Relaxed structures: Fm-3m Pt(111) on Cmce KO(111)

6 cells of Pt(111) on 1 of KO(111), with [1-21] along [1-10]; the film is strained by −0.1% and −4.2% in the plane and +3.0% along its normal. The learned potential PET-MAD placed the film on the substrate, for up to three pairs of terminations. DFT then relaxed up to 6 Å on each side of the interface, with the rest of the substrate held and the rest of the film rigid, and the same atoms of each slab alone.

The interface (K20O20Pt36), relaxed in r2SCAN+rVV10:
76
Lattice="4.8002 0 0 -0.175 8.017 0 0 0 46.08" pbc="T T F"
K 3.811 3.9 6.788
O 1.415 4.815 7.344
K 2.187 7.412 7.3
O 3.83 1.532 7.933
O 4.706 0.316 8.077
K 1.419 2.437 8.6
O 2.272 5.035 8.571
K -0.103 5.983 9.293
K 3.908 1.014 10.517
O 1.521 1.936 11.214
K 2.344 4.49 11.207
O 3.834 6.648 11.737
O -0.083 5.428 11.888
O 2.404 2.13 12.419
K 1.424 7.585 12.425
K 0.014 3.055 13.122
K 3.911 6.15 14.346
K 2.502 1.62 15.044
O 1.521 7.075 15.05
O 4.009 3.777 15.58
O 0.092 2.557 15.732
K 1.599 4.715 16.268
O 2.404 7.276 16.263
K 0.189 0.185 16.966
K 4.086 3.279 18.19
O 1.696 4.205 18.893
K 2.502 6.767 18.888
O 4.184 0.907 19.424
O 0.081 7.711 19.558
K 1.756 1.848 20.123
O 2.574 4.404 20.095
K 0.187 5.333 20.753
K 4.183 0.317 22.037
O 1.763 1.278 22.727
K 2.621 3.955 22.829
O 4.22 6.033 23.192
O 0.24 4.865 23.333
O 2.675 1.529 23.828
K 1.697 6.957 24.407
K 0.255 2.446 24.635
Pt 2.211 0.111 27.511
Pt 2.158 2.782 27.506
Pt 4.522 4.121 27.521
Pt 2.092 5.449 27.495
Pt 4.455 6.787 27.496
Pt 4.58 1.434 27.564
Pt 4.135 0.085 29.913
Pt 1.707 1.428 29.903
Pt 4.078 2.766 29.91
Pt 1.647 4.098 29.892
Pt 4.016 5.437 29.895
Pt 1.588 6.771 29.887
Pt 1.543 5.433 32.244
Pt 1.662 0.086 32.251
Pt 4.034 1.425 32.259
Pt 1.605 2.761 32.254
Pt 3.974 4.098 32.254
Pt 3.915 6.767 32.254
Pt 3.905 0.093 34.617
Pt 1.476 1.429 34.617
Pt 3.847 2.765 34.617
Pt 1.418 4.101 34.617
Pt 3.788 5.437 34.617
Pt 1.359 6.774 34.617
Pt 0.709 0.089 36.939
Pt 3.079 1.425 36.939
Pt 0.65 2.761 36.939
Pt 3.021 4.098 36.939
Pt 0.592 5.434 36.939
Pt 2.963 6.77 36.939
Pt 2.315 0.091 39.304
Pt 4.686 1.428 39.304
Pt 2.257 2.764 39.304
Pt 4.628 4.1 39.304
Pt 2.198 5.436 39.304
Pt 4.569 6.772 39.304

The strained slab of Fm-3m Pt(111) alone (Pt36), relaxed in r2SCAN+rVV10:
36
Lattice="4.8002 0 0 -0.175 8.017 0 0 0 25.6" pbc="T T F"
Pt 2.113 0.104 6.937
Pt 4.484 1.44 6.937
Pt 2.055 2.777 6.937
Pt 4.426 4.113 6.937
Pt 1.997 5.449 6.937
Pt 4.368 6.785 6.937
Pt 4.145 0.091 9.317
Pt 1.716 1.428 9.317
Pt 4.087 2.764 9.317
Pt 1.658 4.1 9.317
Pt 4.029 5.436 9.317
Pt 1.599 6.772 9.317
Pt 1.628 0.088 11.661
Pt 3.999 1.425 11.661
Pt 1.57 2.761 11.661
Pt 3.941 4.097 11.661
Pt 1.512 5.433 11.661
Pt 3.883 6.769 11.661
Pt 3.773 0.092 14.021
Pt 1.344 1.428 14.021
Pt 3.715 2.764 14.021
Pt 1.286 4.1 14.021
Pt 3.657 5.437 14.021
Pt 1.227 6.773 14.021
Pt 0.577 0.088 16.343
Pt 2.948 1.424 16.343
Pt 0.518 2.76 16.343
Pt 2.889 4.097 16.343
Pt 0.46 5.433 16.343
Pt 2.831 6.769 16.343
Pt 2.183 0.091 18.708
Pt 4.554 1.427 18.708
Pt 2.125 2.763 18.708
Pt 4.496 4.099 18.708
Pt 2.066 5.435 18.708
Pt 4.437 6.772 18.708
